Relaxed structures from a DFT study of In on Hf's site next to a vacancy of O in HfO2 (P21/c); on the O site with 3 Hf at 2.04 to 2.14 Å

They can include metastable forms, forms that only their symmetry keeps from distorting, and reference structures, such as a clean host or a free molecule. Many lattices were held, and may come from another functional. Learned potentials proposed many of the starting structures, and made any amorphous part.

A supercell with the defect (47 Hf, 1 In and 95 O atoms, charge +1), relaxed in r2SCAN:
143
Lattice="-4.2489 10.3633 -5.2169 4.2489 10.3633 5.2169 11.0918 -5.1816 -5.2374" pbc="T T T"
Hf 7.615 5.232 -8.834
O 6.125 6.492 -7.928
O 6.646 3.841 -7.718
O 6.651 9.021 -7.738
O 8.549 6.202 -7.227
O 8.493 11.248 -7.058
O 8.467 0.866 -7.027
O 3.35 6.05 -7.027
Hf 5.085 10.149 -6.756
Hf 5.037 4.973 -6.721
Hf 7.297 2.361 -6.291
Hf 2.183 7.574 -6.317
Hf 7.3 7.568 -6.318
O 8.995 3.522 -6.077
O 9.073 -1.748 -6.045
O 3.889 3.461 -6.009
O -1.204 8.634 -6.039
O 3.911 8.645 -6.035
O 8.993 8.675 -5.99
O 10.839 1.268 -5.365
O 10.845 6.438 -5.355
O 5.73 1.25 -5.328
O 5.735 6.438 -5.331
O 0.615 6.459 -5.337
O 0.642 11.597 -5.342
O 5.728 11.613 -5.349
O 10.844 11.603 -5.344
O 6.212 3.92 -5.121
O 1.114 9.102 -5.113
O 6.224 9.099 -5.117
O 8.081 6.84 -4.482
O 8.035 12.05 -4.452
O 8.061 1.72 -4.439
O 2.946 6.896 -4.428
O 2.941 12.091 -4.424
Hf 9.778 2.818 -4.161
Hf -0.463 7.997 -4.151
Hf 9.717 13.123 -4.165
Hf 9.788 -2.363 -4.135
Hf 4.645 2.8 -4.128
Hf 4.656 7.986 -4.137
Hf 9.765 7.985 -4.141
In -0.328 13.206 -4.119
Hf 4.661 13.173 -4.145
Hf 6.87 0.215 -3.704
Hf 12.011 0.209 -3.716
Hf 1.762 5.419 -3.718
Hf 6.87 5.387 -3.705
Hf 11.992 5.397 -3.716
Hf 1.77 10.587 -3.71
Hf 6.858 10.564 -3.699
Hf 11.967 10.579 -3.715
Hf 6.877 15.756 -3.717
O -1.625 9.615 -3.518
O 8.596 -0.881 -3.44
O 3.448 4.283 -3.385
O 8.587 4.298 -3.424
O 3.474 9.485 -3.42
O 8.571 9.463 -3.4
O 3.499 14.69 -3.429
O 8.594 14.655 -3.413
O 10.418 1.335 -2.752
O 5.302 1.332 -2.728
O 0.188 6.525 -2.736
O 5.293 6.499 -2.72
O 10.446 6.513 -2.731
O 0.214 11.706 -2.712
O 5.298 11.692 -2.731
O 10.404 11.704 -2.726
O 5.314 16.885 -2.737
O 0.653 3.875 -2.555
O 5.791 -1.325 -2.509
O 5.783 3.843 -2.521
O 10.909 3.85 -2.526
O 0.639 9.04 -2.508
O 5.786 9.02 -2.502
O 10.908 9.033 -2.503
O 5.806 14.206 -2.515
O 0.747 14.28 -2.438
O 7.625 0.87 -1.827
O 2.49 6.039 -1.803
O 7.634 6.073 -1.831
O 12.778 6.066 -1.817
O 2.501 11.233 -1.809
O 7.619 11.243 -1.816
O 2.524 16.432 -1.8
O 2.481 0.884 -1.735
Hf 4.216 -0.208 -1.522
Hf -0.909 4.995 -1.532
Hf 4.223 4.963 -1.519
Hf 9.341 4.966 -1.539
Hf 4.214 10.149 -1.526
Hf 9.331 10.14 -1.528
Hf -0.875 10.192 -1.547
Hf -0.895 15.307 -1.521
Hf 4.237 15.339 -1.541
Hf 1.296 2.478 -1.235
Hf 6.449 2.382 -1.103
Hf 11.535 2.364 -1.126
Hf 1.321 7.561 -1.095
Hf 6.439 7.555 -1.091
Hf 11.569 7.556 -1.101
Hf 6.427 12.734 -1.093
Hf 1.329 12.753 -1.093
Hf 1.327 17.906 -1.09
O 3.003 3.411 -0.766
O 8.176 3.458 -0.827
O 13.252 3.463 -0.833
O 3.034 8.65 -0.805
O 8.154 8.653 -0.798
O 3.055 13.828 -0.822
O 10.006 6.444 -0.123
O 4.86 6.455 -0.118
O 4.862 11.622 -0.114
O 0.114 1.293 0.021
O 5.442 3.983 0.049
O 0.28 3.926 0.085
O 10.484 3.924 0.091
O 0.248 9.115 0.103
O 5.356 9.115 0.114
O 10.491 9.099 0.102
O 0.236 14.273 0.132
O 5.361 14.305 0.091
O 0.191 19.438 0.112
O 2.076 6.895 0.79
O 7.189 6.913 0.798
O 12.36 6.864 0.773
O 2.07 12.082 0.798
O 7.165 12.085 0.821
O 2.046 17.302 0.832
Hf 3.769 13.183 1.047
Hf 3.795 7.978 1.08
Hf 8.905 7.997 1.08
Hf 6.019 5.407 1.519
Hf 6.002 10.571 1.526
O 2.623 9.487 1.829
O 7.722 9.51 1.802
O 2.6 14.691 1.79
O 2.558 4.236 1.86
O 4.439 6.526 2.494
O 4.418 11.715 2.496
O 4.933 9.037 2.73
Hf 3.368 10.126 3.688
